Relaxed surfaces of NTi2MoC2 (P-3m1)

Miller indices refer to the conventional cell with roughly a = 3.0 Å, c = 7.5 Å. A slab's termination, or an adsorbate's site, needn't be the most stable one. Unless it was free, the lattice is the bulk crystal's, which may come from another functional.

A (01-12) slab (10 C, 5 Mo, 5 N and 10 Ti atoms), relaxed in r2SCAN with the first 6 atoms held:
30
Lattice="3.0435 0 0 0 9.1288 0 0 0 23.3558" pbc="T T F"
N 1.522 1.522 11.678
Ti 0 3.063 11.664
C 1.522 4.531 11.702
Mo 0 6.086 11.678
C 1.522 7.642 11.654
Ti 0 9.109 11.692
C 1.522 4.589 7.25
C 1.522 1.502 7.332
N 1.522 7.632 7.423
Ti 0 0.048 7.501
Mo 0 3.054 7.546
Ti 0 6.071 7.459
N 0 0.012 9.517
C 0 3.019 9.547
Mo 1.522 4.564 9.526
C 0 6.113 9.493
Ti 1.522 7.58 9.534
Ti 1.522 1.542 9.555
C 0 0.025 13.809
Ti 1.522 1.502 13.8
N 0 3.033 13.839
Ti 1.522 4.592 13.822
Mo 1.522 7.609 13.83
C 0 6.059 13.863
Mo 0 9.119 15.81
Ti 0 2.996 15.855
N 1.522 4.541 15.933
Ti 0 6.102 15.896
C 1.522 1.542 16.024
C 1.522 7.583 16.106
